Relaxed point defects in CuHg2AlS4 (I-4)

Each is one defect in a periodic cell, named by the atoms that it adds and removes. Nearby atoms may have rearranged, and its site needn't be the most stable one. Unless it was free, the lattice is the bulk crystal's, which may come from another functional.

One interstitial O atom (Al12Cu12Hg24OS48), loosely relaxed in r2SCAN:
97
Lattice="-8.4737 -8.4737 -5.4687 8.4737 -8.4737 -5.4687 5.6491 -5.6491 10.9374" pbc="T T T"
Hg 0.009 -14.106 -8.181
S 1.682 -15.539 -6.836
S -1.679 -12.71 -6.829
S 4.02 -12.678 -6.821
Hg -0.074 -11.111 -5.655
Cu 2.811 -14.089 -5.468
Hg -5.66 -11.272 -5.46
Cu -8.456 -8.486 -5.459
Hg 0.033 -16.892 -5.429
Hg 5.655 -11.265 -5.431
Cu 2.869 -8.451 -5.431
S 1.312 -12.789 -4.313
S -1.455 -15.258 -4.143
S 7.017 -12.972 -4.066
S -7.045 -9.639 -4.072
S -1.423 -9.593 -4.101
S 4.253 -9.637 -4.057
S -4.258 -7.312 -4.083
S 1.387 -7.306 -4.102
S 7.076 -7.336 -4.068
S 4.168 -15.286 -4.031
Al -0.09 -13.919 -2.95
Hg 2.753 -11.376 -2.765
Al 5.602 -14.122 -2.713
Hg 8.451 -11.301 -2.714
Hg -2.878 -11.242 -2.729
Al -5.652 -8.467 -2.723
Al -0.011 -8.463 -2.739
Al 5.66 -8.477 -2.72
Hg -2.817 -5.654 -2.723
Hg 2.772 -5.66 -2.672
Hg 3.032 -17.179 -2.621
O 1.152 -14.824 -2.201
S 6.795 -15.509 -1.364
S -1.195 -12.68 -1.418
S 4.448 -12.719 -1.358
S 1.158 -9.856 -1.393
S -1.16 -7.079 -1.355
S 4.474 -7.082 -1.38
S 1.136 -4.199 -1.357
S -4.503 -9.84 -1.345
S 6.831 -9.84 -1.344
S 4.668 -18.514 -1.249
S 1.538 -15.834 -1.004
Cu 5.731 -16.951 0.049
Hg -2.809 -14.118 -0.031
Hg 8.48 -14.135 -0.004
Cu -5.642 -11.302 0.011
Cu -0.003 -11.283 -0.029
Cu 5.633 -11.274 -0.028
Hg 2.811 -8.478 0
Cu -0.019 -5.634 0.023
Cu 5.588 -5.632 -0.018
Hg -2.861 -8.415 0.055
Hg 3.002 -14.128 0.263
S 7.111 -12.404 1.341
S 1.457 -18.151 1.429
S 7.143 -18.13 1.409
S 9.888 -15.776 1.372
S -4.189 -12.456 1.377
S 1.437 -12.437 1.351
S -1.427 -10.142 1.358
S 4.222 -10.122 1.375
S 9.903 -10.108 1.394
S 1.424 -6.799 1.375
S 4.199 -4.471 1.371
S 4.375 -15.85 1.524
Hg 0.05 -14.161 2.704
Hg 11.315 -14.115 2.727
Al -2.748 -11.363 2.74
Al 2.811 -11.267 2.728
Al 8.5 -11.27 2.734
Hg -0.023 -8.466 2.729
Hg 5.648 -8.451 2.747
Al 2.813 -5.636 2.735
Al 2.852 -16.967 2.758
Al 8.516 -16.939 2.75
Hg 5.722 -14.001 2.78
S 1.684 -15.562 4.095
S 7.386 -15.479 4.06
S -1.599 -12.761 4.091
S 3.966 -12.665 4.091
S 9.649 -12.672 4.097
S 1.653 -9.887 4.096
S 7.315 -9.892 4.094
S 3.972 -7.03 4.094
S 1.669 -4.244 4.105
Cu 2.8 -14.087 5.45
Hg 0.009 -11.311 5.459
Hg 5.645 -11.277 5.484
Hg 11.31 -11.335 5.513
Cu 2.822 -8.465 5.463
Cu 8.474 -8.544 5.533
S 4.246 -9.621 6.843
S 7.037 -7.322 6.828
Al 5.639 -8.464 8.202
S 4.496 -7.072 9.571

One interstitial F atom (Al6Cu6FHg12S24, charge +1), loosely relaxed in r2SCAN:
49
Lattice="2.8246 -8.4737 -5.4687 2.8246 8.4737 -5.4687 8.4737 -2.8246 5.4687" pbc="T T T"
Hg 5.82 -2.664 -8.004
S 9.622 -1.295 -6.854
S 7.258 1.433 -6.88
S 3.877 4.248 -6.928
S 7.406 -4.257 -6.817
S 4.015 -1.376 -6.805
Hg 5.626 -5.634 -5.583
Cu 8.545 -2.773 -5.473
Cu 14.012 -2.803 -5.524
Hg 5.74 -0.007 -5.452
Cu 2.903 2.802 -5.444
S 6.932 4.162 -4.378
S 4.272 -3.991 -4.162
S 6.971 -7.25 -4.086
S 9.964 -3.971 -4.129
S 7.108 -1.66 -4.072
S 12.66 -1.612 -4.149
S 4.327 1.643 -4.099
S 9.72 1.65 -4.072
S 4.194 7.393 -4.142
Hg 2.73 0.064 -2.877
Al 5.658 3.004 -2.923
Al 5.584 -8.425 -2.766
Hg 8.526 -5.65 -2.813
Hg 2.801 -5.602 -2.812
Al 5.666 -2.846 -2.793
Al 11.171 2.821 -2.785
Al 11.37 -2.825 -2.746
Hg 8.508 -0.087 -2.579
Hg 8.112 5.408 -2.557
F 6.923 2.257 -2.078
S 4.367 -1.469 -1.559
S 10.158 -7.062 -1.401
S 6.805 -4.252 -1.43
S 1.127 1.398 -1.398
S 10.028 4.249 -1.426
S 10.272 -1.483 -1.326
S 7.252 0.526 -0.325
Hg 8.572 -2.973 -0.204
Hg 2.597 -2.689 -0.198
Cu 5.598 -5.615 -0.052
Cu 5.13 -0.091 -0.053
Hg 8.44 -8.346 0.035
Cu 11.294 -5.64 -0.005
Hg 8.708 2.799 0.314
S 7.371 -0.977 1.156
S 9.81 -4.538 1.359
S 10.181 1.194 1.536
Al 8.632 0.111 2.748

One interstitial F atom (Al12Cu12FHg24S48, charge -1), loosely relaxed in r2SCAN:
97
Lattice="-8.4737 -8.4737 -5.4687 8.4737 -8.4737 -5.4687 5.6491 -5.6491 10.9374" pbc="T T T"
Hg 0.04 -14.123 -8.177
S 1.695 -15.561 -6.871
S 3.993 -12.687 -6.86
S -1.662 -12.696 -6.837
Cu 2.848 -14.084 -5.451
Hg -5.649 -11.286 -5.458
Hg 5.64 -11.297 -5.469
Hg -0.028 -11.242 -5.481
S -1.539 -15.291 -4.14
S 7.043 -12.958 -4.1
S 1.444 -12.782 -4.138
S -7.042 -9.618 -4.101
S -1.419 -9.607 -4.081
S 4.258 -9.595 -4.119
S -4.248 -7.313 -4.112
S 1.38 -7.318 -4.102
S 7.056 -7.301 -4.084
S 4.246 -15.285 -4.036
F 1.262 -15.504 -3.937
Al 0.264 -14.416 -2.981
Hg 8.494 -11.304 -2.754
Al 5.644 -8.46 -2.751
Al 5.651 -14.128 -2.743
Hg -2.69 -11.393 -2.668
Hg 2.839 -11.232 -2.724
Al -5.628 -8.479 -2.739
Al -0.012 -8.47 -2.731
Hg -2.815 -5.657 -2.727
Hg 2.784 -5.655 -2.726
Hg 2.745 -17.015 -2.533
S -0.988 -12.865 -1.508
S 4.54 -18.413 -1.36
S 6.817 -15.517 -1.374
S 4.494 -12.718 -1.381
S -4.448 -9.897 -1.416
S 6.769 -9.907 -1.419
S 1.143 -9.845 -1.351
S -1.163 -7.086 -1.361
S 4.469 -7.081 -1.39
S 1.144 -4.211 -1.36
S 1.158 -15.528 -1.148
Hg -2.707 -14.069 -0.124
Cu -0.017 -11.364 -0.063
Hg 8.386 -8.475 -0.073
Cu 5.649 -22.587 0.004
Cu 5.658 -16.943 0.003
Hg 2.855 -14.076 0.015
Hg 8.477 -14.111 -0.014
Cu -5.626 -11.28 -0.005
Cu 5.639 -11.299 0.013
Hg -2.887 -8.453 0.041
Hg 2.825 -8.469 0.014
Cu -0.004 -5.656 0.01
Cu 5.58 -5.612 -0.026
S -4.172 -12.473 1.332
S -1.421 -10.174 1.327
S 1.437 -18.142 1.406
S 7.093 -18.089 1.375
S 4.227 -15.8 1.385
S 9.874 -15.769 1.375
S 7.077 -12.453 1.37
S 1.421 -12.438 1.391
S 4.209 -10.149 1.385
S 9.861 -10.147 1.359
S 1.428 -6.803 1.387
S 4.196 -4.46 1.388
Al 2.833 -16.957 2.739
Al 8.483 -16.928 2.732
Hg 0.001 -14.136 2.712
Hg 5.638 -14.108 2.717
Hg 11.327 -14.09 2.701
Al -2.802 -11.316 2.71
Al 2.808 -11.288 2.746
Al 8.488 -11.288 2.71
Hg -0.026 -8.497 2.705
Hg 5.642 -8.464 2.74
Al 2.827 -5.645 2.743
S 1.671 -15.558 4.088
S 7.319 -15.524 4.072
S -1.654 -12.698 4.093
S 3.975 -12.688 4.094
S 9.642 -12.685 4.081
S 1.664 -9.883 4.102
S 7.318 -9.91 4.098
S 3.979 -7.022 4.12
S 1.673 -4.241 4.101
Cu 2.818 -14.122 5.463
Cu 8.466 -14.099 5.452
Hg 0.001 -11.293 5.478
Hg 5.644 -11.291 5.461
Hg 11.301 -11.305 5.47
Cu 2.826 -8.461 5.477
Cu 8.43 -8.53 5.554
S 4.256 -9.625 6.843
S 7.011 -7.317 6.864
Al 5.633 -8.465 8.218
S 4.481 -7.068 9.575

One interstitial N atom (Al6Cu6Hg12NS24, charge -3), loosely relaxed in r2SCAN:
49
Lattice="2.8246 -8.4737 -5.4687 2.8246 8.4737 -5.4687 8.4737 -2.8246 5.4687" pbc="T T T"
S 6.872 -0.965 -9.543
Hg 5.764 -2.723 -8.191
Hg 5.675 2.899 -7.985
S 7.381 1.409 -7.022
S 7.392 -4.283 -6.883
S 4.01 -1.298 -6.82
S 4.033 4.45 -6.753
S 9.242 -0.907 -6.186
Hg 5.82 0.133 -5.552
Cu 8.59 -2.931 -5.497
Cu 2.843 -2.737 -5.473
Cu 2.882 2.873 -5.517
Hg 5.68 -5.587 -5.378
Hg 5.718 5.591 -5.119
S 7.045 3.532 -4.163
S 10.04 -3.987 -4.111
S 4.22 -3.923 -4.092
S 7.001 -1.739 -4.1
S 12.679 -1.486 -4.084
S 4.195 1.597 -4.115
S 10.058 1.695 -4.082
S 7.094 -7.192 -4.043
Hg 8.421 0.109 -2.955
Al 5.961 -8.91 -2.886
Hg 8.433 -5.476 -2.791
Al 11.372 -2.739 -2.758
Al 5.597 -2.78 -2.717
Hg 2.807 -0.04 -2.74
Al 5.66 2.662 -2.735
Hg 8.305 5.536 -2.621
S 10.25 -6.974 -1.46
S 10.177 -1.329 -1.471
S 4.455 -1.397 -1.426
S 1.219 1.502 -1.359
S 10.054 4.302 -1.36
S 6.793 -4.129 -1.32
S 6.737 1.259 -1.311
Hg 8.63 -8.481 -0.363
Cu 5.778 -5.798 -0.109
Hg 8.544 -2.688 -0.076
Hg 8.424 2.67 -0.127
Cu 11.197 -11.135 -0.045
Cu 5.284 -0.522 0.524
S 9.82 -4.453 1.342
S 7.322 -1.086 1.378
S 10.003 1.269 1.375
N 4.202 -1.697 1.752
Al 8.624 0.077 2.697
Al 8.468 -5.555 2.771

One interstitial N atom (Al6Cu6Hg12NS24, charge -1), loosely relaxed in r2SCAN:
49
Lattice="2.8246 -8.4737 -5.4687 2.8246 8.4737 -5.4687 8.4737 -2.8246 5.4687" pbc="T T T"
Hg 5.873 -2.699 -8.477
S 4.072 4.275 -6.964
S 3.988 -1.456 -6.892
S 7.442 -4.277 -6.786
S 9.587 -1.34 -6.819
S 7.307 1.42 -6.823
Hg 5.558 -5.556 -5.759
Hg 5.702 -0.161 -5.558
Cu 3.057 2.803 -5.607
Cu 14.019 -2.76 -5.482
Cu 8.502 -2.794 -5.425
Cu 8.443 2.859 -5.445
Hg 11.18 0.018 -5.338
S 4.252 -3.925 -4.156
S 4.382 1.549 -4.155
S 4.365 7.531 -4.196
S 6.992 -7.149 -4.125
S 6.96 3.981 -4.103
S 9.903 -3.924 -4.041
S 7.064 -1.686 -4.047
S 12.637 -1.645 -4.043
S 9.805 1.703 -4.008
S 2.094 3.697 -3.809
Hg 2.933 -5.663 -2.869
Hg 2.692 0.17 -2.805
Al 5.71 -8.356 -2.732
Hg 8.409 -5.538 -2.733
Al 5.591 -2.782 -2.727
Al 5.644 2.767 -2.713
Al 11.252 2.853 -2.704
Al 11.284 -2.817 -2.65
Hg 8.42 -0.005 -2.607
Hg 8.354 5.505 -2.607
S 4.389 -1.352 -1.448
S 0.943 1.509 -1.422
S 6.737 -4.14 -1.326
S 10.143 -1.4 -1.292
S 6.747 1.383 -1.34
S 10.067 4.141 -1.25
S 9.926 -7.026 -1.249
Cu 11.218 -5.583 0.007
Hg 2.812 -2.788 -0.048
Cu 5.501 0.016 0.03
Hg 8.364 -2.678 0.075
Hg 8.431 2.719 0.152
S 9.768 -4.424 1.38
S 6.779 -1.242 1.453
N 8.938 1.098 1.493
Al 8.114 0.084 2.729

One interstitial N atom (Al6Cu6Hg12NS24, charge +1, atomic moments summing to 1.5 μB), relaxed in r2SCAN:
49
Lattice="2.8246 -8.4737 -5.4687 2.8246 8.4737 -5.4687 8.4737 -2.8246 5.4687" pbc="T T T"
Hg 5.752 -2.719 -8.213
S 4.023 -1.335 -6.87
S 7.334 1.428 -6.874
S 4.005 4.295 -6.854
S 7.342 -4.226 -6.849
S 9.647 -1.308 -6.83
Hg 5.623 -5.593 -5.538
Cu 8.498 -2.782 -5.483
Hg 5.684 0.04 -5.501
Cu 2.855 2.869 -5.48
Cu 2.899 -2.72 -5.427
S 7.041 -7.286 -4.167
S 6.975 3.938 -4.162
S 4.294 7.381 -4.157
S 4.287 -3.936 -4.098
S 9.933 -3.925 -4.116
S 7.07 -1.622 -4.113
S 12.727 -1.6 -4.128
S 4.25 1.667 -4.123
S 9.925 1.71 -4.119
Hg 8.481 -5.647 -2.862
Al 5.664 -8.421 -2.774
Hg 2.847 -5.598 -2.757
Al 11.353 -2.766 -2.77
Hg 8.472 0.065 -2.803
Al 5.673 -2.755 -2.747
Hg 2.762 0.15 -2.732
Al 5.617 2.813 -2.744
Hg 8.165 5.358 -2.447
S 6.795 -4.234 -1.44
S 10.18 -1.358 -1.418
S 4.494 -1.321 -1.422
S 1.065 1.543 -1.428
S 6.836 1.464 -1.371
S 10.15 4.243 -1.351
S 10.146 -6.892 -1.333
Hg 8.777 -3.108 -0.355
Hg 2.855 -2.759 -0.072
Cu 11.302 -11.242 -0.028
Hg 8.547 -8.398 -0.035
Cu 5.667 -5.624 -0.024
Cu 5.786 -0.065 0.074
Hg 8.495 2.822 0.055
S 6.841 -1.863 1.118
S 9.922 -4.459 1.434
S 9.975 1.258 1.381
N 7.207 -0.37 1.536
Al 8.47 -5.621 2.737
Al 8.483 0.261 2.735

One interstitial N atom (Al6Cu6Hg12NS24, charge -2, atomic moments summing to 0.8 μB), loosely relaxed in r2SCAN:
49
Lattice="2.8246 -8.4737 -5.4687 2.8246 8.4737 -5.4687 8.4737 -2.8246 5.4687" pbc="T T T"
S 6.97 -1.057 -9.56
Hg 5.699 -2.703 -8.173
Hg 5.664 2.898 -7.969
S 7.381 1.389 -7.021
S 7.357 -4.271 -6.874
S 4 -1.309 -6.79
S 4.016 4.436 -6.768
S 9.278 -0.998 -6.247
Hg 5.616 -5.559 -5.466
Hg 5.845 0.094 -5.547
Cu 8.523 2.678 -5.534
Cu 2.88 2.878 -5.513
Cu 8.544 -2.958 -5.448
Cu 2.828 -2.74 -5.442
Hg 5.764 5.621 -5.134
S 10.024 -4.002 -4.092
S 4.211 -3.949 -4.091
S 7.012 -1.742 -4.08
S 12.725 -1.547 -4.062
S 4.21 1.594 -4.136
S 9.998 1.679 -4.08
S 7.023 3.64 -4.109
S 7.063 -7.095 -4.048
Al 6.008 -8.823 -2.894
Hg 8.438 0.061 -2.911
Hg 2.795 -0.034 -2.803
Hg 8.498 -5.5 -2.71
Al 5.595 -2.807 -2.725
Al 11.371 -2.76 -2.746
Al 5.613 2.683 -2.724
Hg 8.408 5.659 -2.664
S 4.421 -1.421 -1.454
S 10.182 -1.346 -1.452
S 10.231 -7.009 -1.414
S 1.197 1.468 -1.374
S 10.026 4.294 -1.358
S 6.767 -4.18 -1.328
S 6.695 1.256 -1.308
Hg 8.622 -8.524 -0.261
Hg 8.523 -2.749 -0.145
Hg 8.4 2.665 -0.106
Cu 11.232 -11.212 -0.014
Cu 5.389 -0.344 0.433
S 9.788 -4.458 1.342
S 7.365 -1.065 1.32
S 9.998 1.27 1.376
N 4.351 -1.519 1.657
Al 8.62 0.085 2.706
Al 8.434 -5.575 2.769

One interstitial N atom (Al6Cu6Hg12NS24, atomic moments summing to 0.7 μB), loosely relaxed in r2SCAN:
49
Lattice="2.8246 -8.4737 -5.4687 2.8246 8.4737 -5.4687 8.4737 -2.8246 5.4687" pbc="T T T"
Hg 5.903 -2.577 -8.367
S 3.991 -1.456 -6.908
S 4.032 4.292 -6.906
S 7.361 -4.254 -6.814
S 9.581 -1.346 -6.84
S 7.301 1.426 -6.837
Hg 5.542 -5.589 -5.651
Hg 5.702 -0.123 -5.564
Cu 3.087 2.752 -5.554
Cu 8.462 -2.794 -5.449
Hg 11.191 0.018 -5.39
Cu 8.434 2.853 -5.446
S 4.362 7.529 -4.231
S 7.005 -7.162 -4.13
S 4.221 -3.935 -4.137
S 9.873 -3.911 -4.052
S 7.047 -1.67 -4.058
S 12.639 -1.635 -4.065
S 4.366 1.534 -4.101
S 6.973 3.982 -4.09
S 9.821 1.696 -4.038
S 2.15 3.736 -3.743
Hg 2.88 -5.652 -2.829
Hg 2.672 0.098 -2.774
Al 5.699 -8.361 -2.747
Hg 8.392 -5.539 -2.72
Al 5.583 -2.782 -2.736
Al 11.281 -2.804 -2.68
Hg 8.428 0.009 -2.666
Al 5.646 2.793 -2.698
Al 11.242 2.85 -2.71
Hg 8.374 5.518 -2.597
S 4.397 -1.356 -1.44
S 0.967 1.502 -1.437
S 9.957 -7.035 -1.308
S 6.72 -4.15 -1.339
S 10.134 -1.407 -1.296
S 6.769 1.405 -1.328
S 10.065 4.137 -1.254
Cu 11.191 -11.231 -0.04
Cu 11.234 -5.611 -0.019
Hg 2.848 -2.802 -0.036
Cu 5.51 0.024 0.009
Hg 8.37 -2.741 0.054
Hg 8.382 2.763 0.167
S 9.777 -4.457 1.362
S 6.807 -1.246 1.407
N 9.028 1.127 1.528
Al 8.132 0.028 2.706

One interstitial Ni atom (Al6Cu6Hg12NiS24, charge +2), relaxed in r2SCAN:
49
Lattice="2.8246 -8.4737 -5.4687 2.8246 8.4737 -5.4687 8.4737 -2.8246 5.4687" pbc="T T T"
Cu 5.634 0.052 -10.897
Hg 5.587 -2.771 -8.22
Al 8.293 0.027 -8.15
Hg 5.581 2.818 -8.181
S 7.346 -4.229 -6.871
S 9.627 -1.318 -6.912
S 3.964 -1.382 -6.814
S 7.226 1.442 -6.801
S 3.999 4.253 -6.799
Hg 5.503 -5.413 -5.695
Cu 8.509 -2.852 -5.507
Cu 2.837 2.821 -5.456
Cu 2.833 -2.819 -5.398
Hg 5.621 -0.013 -5.443
Cu 8.456 2.807 -5.439
S 6.936 3.94 -4.173
S 4.243 -3.99 -4.053
S 9.928 -3.952 -4.111
S 7.068 -1.674 -4.129
S 12.659 -1.63 -4.104
S 4.222 1.643 -4.079
S 9.906 1.678 -4.092
S 4.196 7.312 -4.1
S 7.074 -7.451 -3.961
Hg 8.456 -5.577 -2.765
Hg 2.792 0.014 -2.75
Hg 8.509 -0.027 -2.802
Hg 8.601 5.155 -2.817
Al 5.663 -2.793 -2.744
Al 11.309 -2.796 -2.716
Al 5.621 2.776 -2.732
Al 11.322 2.781 -2.71
S 10.136 -6.996 -1.363
S 6.758 -4.231 -1.372
S 4.494 -1.395 -1.397
S 10.138 -1.406 -1.356
S 1.132 1.44 -1.351
S 6.864 1.427 -1.388
S 10.215 4.155 -1.279
Hg 8.562 -2.965 -0.182
Hg 8.494 -8.429 -0.024
Hg 2.815 -2.729 -0.043
Cu 5.714 0.037 -0.041
Hg 8.467 2.782 0.087
S 9.86 -4.485 1.402
S 7.145 -1.136 1.355
S 9.9 1.149 1.398
Ni 5.253 -0.789 2.288
Al 8.481 0.075 2.779

One interstitial Ni atom (Al6Cu6Hg12NiS24, charge +4), loosely relaxed in r2SCAN:
49
Lattice="2.8246 -8.4737 -5.4687 2.8246 8.4737 -5.4687 8.4737 -2.8246 5.4687" pbc="T T T"
Cu 5.637 0.023 -10.888
Hg 5.928 -2.84 -8.176
Al 8.469 -0.024 -8.169
S 3.971 -1.399 -6.926
S 7.283 1.418 -6.871
S 7.324 -4.348 -6.765
S 9.644 -1.461 -6.82
S 3.957 4.312 -6.805
Hg 5.598 -5.72 -5.424
Cu 8.533 -2.93 -5.415
Cu 2.798 2.941 -5.399
Hg 11.105 -0.077 -5.287
Hg 5.798 0.09 -5.322
S 7.05 -7.38 -4.099
S 4.241 -4.003 -4.134
S 7.1 -1.719 -4.111
S 12.719 -1.593 -4.091
S 4.192 1.652 -4.122
S 9.881 1.749 -4.128
S 6.999 3.979 -4.115
S 4.262 7.326 -4.115
S 10.035 -4.062 -3.982
Ni 11.348 -5.639 -2.891
Al 5.626 -2.825 -2.771
Hg 2.818 -0.051 -2.756
Hg 8.49 0.023 -2.773
Al 5.618 2.802 -2.765
Hg 8.239 -5.663 -2.726
Hg 2.791 -5.56 -2.683
Al 11.303 -2.66 -2.684
S 10.22 -7.031 -1.521
S 6.778 -4.199 -1.36
S 4.501 -1.416 -1.409
S 1.19 1.349 -1.36
S 6.752 1.36 -1.4
S 10.177 4.289 -1.397
S 10.101 -1.331 -1.322
Hg 8.459 2.832 -0.434
Cu 11.327 -5.658 -0.068
Hg 2.869 -2.783 -0.054
Cu 5.598 -5.621 -0.024
Hg 8.501 -2.844 -0.023
Cu 5.643 -0.044 0.02
S 9.896 -4.492 1.31
S 7.062 -1.229 1.335
S 9.76 1.241 1.46
Al 8.506 -5.61 2.706
Hg 5.615 -2.849 2.66
Al 8.468 -0.171 2.725

One interstitial Ni atom (Al6Cu6Hg12NiS24), relaxed in r2SCAN:
49
Lattice="2.8246 -8.4737 -5.4687 2.8246 8.4737 -5.4687 8.4737 -2.8246 5.4687" pbc="T T T"
Hg 5.645 -2.757 -8.201
Al 8.367 0.064 -8.23
S 7.319 -4.258 -6.882
S 9.463 -1.304 -6.852
S 7.244 1.469 -6.888
S 4 -1.331 -6.844
S 4.036 4.246 -6.805
Hg 5.64 -5.626 -5.534
Cu 8.472 -2.9 -5.475
Cu 14.066 -2.802 -5.463
Hg 5.7 0.024 -5.469
Cu 2.844 2.803 -5.491
Cu 8.502 2.767 -5.49
Cu 2.874 -2.745 -5.43
Hg 5.718 5.664 -5.357
S 4.272 -3.968 -4.113
S 9.952 -3.967 -4.13
S 7.062 -1.678 -4.112
S 12.643 -1.615 -4.139
S 4.216 1.61 -4.097
S 9.954 1.623 -4.141
S 7.007 3.862 -4.146
S 4.222 7.345 -4.146
S 7.058 -7.289 -4.03
Hg 2.763 -5.605 -2.784
Hg 8.517 0.006 -2.784
Al 5.614 2.78 -2.761
Hg 8.468 -5.524 -2.732
Al 5.64 -2.797 -2.745
Al 11.299 -2.775 -2.738
Hg 2.757 -0.001 -2.743
Al 11.337 2.735 -2.736
Hg 8.6 5.257 -2.606
S 10.205 -6.947 -1.382
S 6.772 -4.19 -1.356
S 4.45 -1.423 -1.399
S 1.117 1.445 -1.359
S 6.793 1.404 -1.409
S 10.101 -1.442 -1.35
S 10.236 4.03 -1.251
Hg 8.516 -8.476 -0.254
Cu 5.558 0.021 -0.039
Hg 8.389 -2.807 0.057
Hg 8.42 2.685 0.062
S 9.831 -4.488 1.372
S 7.103 -0.972 1.353
S 9.953 1.161 1.397
Ni 5.199 -0.89 2.457
Al 8.507 0.084 2.757

One interstitial Ni atom (Al6Cu6Hg12NiS24, charge +1, atomic moments summing to 0.9 μB), relaxed in r2SCAN:
49
Lattice="2.8246 -8.4737 -5.4687 2.8246 8.4737 -5.4687 8.4737 -2.8246 5.4687" pbc="T T T"
Hg 5.628 -2.778 -8.19
Al 8.324 0.054 -8.181
Hg 5.572 2.848 -8.23
S 7.336 -4.252 -6.854
S 9.568 -1.309 -6.885
S 3.98 -1.363 -6.827
S 7.224 1.46 -6.839
S 3.992 4.253 -6.806
Hg 5.572 -5.527 -5.608
Cu 8.504 -2.863 -5.496
Cu 2.838 2.812 -5.462
Cu 8.465 2.797 -5.464
Cu 2.86 -2.79 -5.412
Cu 14.089 -2.792 -5.435
Hg 5.652 0.001 -5.449
S 6.937 3.903 -4.173
S 4.263 -3.983 -4.073
S 9.929 -3.966 -4.109
S 7.066 -1.682 -4.123
S 12.641 -1.624 -4.124
S 4.213 1.623 -4.078
S 9.912 1.666 -4.107
S 4.208 7.324 -4.109
S 7.038 -7.354 -4.021
Hg 8.458 -5.569 -2.758
Hg 8.505 -0.019 -2.802
Hg 8.546 5.199 -2.768
Al 5.658 -2.799 -2.738
Al 11.303 -2.795 -2.725
Hg 2.785 -0.005 -2.73
Al 5.608 2.775 -2.735
Al 11.313 2.779 -2.72
S 10.172 -6.986 -1.368
S 6.769 -4.22 -1.362
S 4.496 -1.406 -1.38
S 10.128 -1.417 -1.357
S 6.842 1.428 -1.397
S 1.132 1.43 -1.346
S 10.196 4.141 -1.288
Hg 8.494 -8.425 -0.111
Hg 8.524 -2.925 -0.102
Hg 2.827 -2.761 -0.007
Cu 5.699 0.037 -0.026
Hg 8.457 2.755 0.083
S 9.858 -4.496 1.4
S 7.165 -1.106 1.361
S 9.925 1.159 1.403
Ni 5.246 -0.789 2.309
Al 8.507 0.071 2.778

One interstitial Ni atom (Al6Cu6Hg12NiS24, charge +3, atomic moments summing to 0.9 μB), loosely relaxed in r2SCAN:
49
Lattice="2.8246 -8.4737 -5.4687 2.8246 8.4737 -5.4687 8.4737 -2.8246 5.4687" pbc="T T T"
Cu 5.636 0.056 -10.891
Hg 5.599 -2.789 -8.203
Al 8.331 0.002 -8.207
Hg 5.632 2.808 -8.173
S 7.351 -4.223 -6.869
S 9.659 -1.342 -6.875
S 3.969 -1.385 -6.825
S 7.284 1.409 -6.82
S 4.007 4.224 -6.812
Hg 5.513 -5.419 -5.693
Cu 8.52 -2.82 -5.492
Hg 5.632 -0.002 -5.467
Cu 2.817 -2.796 -5.408
Cu 2.82 2.825 -5.447
Cu 8.458 2.804 -5.445
S 6.947 3.941 -4.185
S 4.228 -3.979 -4.068
S 9.927 -3.953 -4.126
S 7.067 -1.675 -4.135
S 12.677 -1.628 -4.094
S 4.224 1.64 -4.098
S 9.883 1.678 -4.075
S 4.197 7.291 -4.119
S 7.086 -7.378 -4.022
Al 5.662 -2.8 -2.755
Hg 8.482 -0.034 -2.774
Hg 8.571 5.159 -2.785
Hg 8.48 -5.555 -2.745
Al 11.303 -2.794 -2.723
Hg 2.815 0.02 -2.732
Al 5.621 2.785 -2.746
Al 11.321 2.776 -2.706
S 10.134 -7.007 -1.37
S 6.765 -4.234 -1.375
S 4.507 -1.399 -1.394
S 10.119 -1.413 -1.354
S 6.844 1.428 -1.391
S 1.14 1.433 -1.348
S 10.21 4.155 -1.279
Hg 8.546 -2.961 -0.149
Hg 2.816 -2.747 -0.076
Hg 8.508 -8.392 0.041
Cu 5.692 0.052 -0.024
Hg 8.463 2.771 0.068
S 9.866 -4.479 1.42
S 7.095 -1.152 1.376
S 9.89 1.145 1.399
Ni 5.161 -0.761 2.292
Al 8.474 0.049 2.771
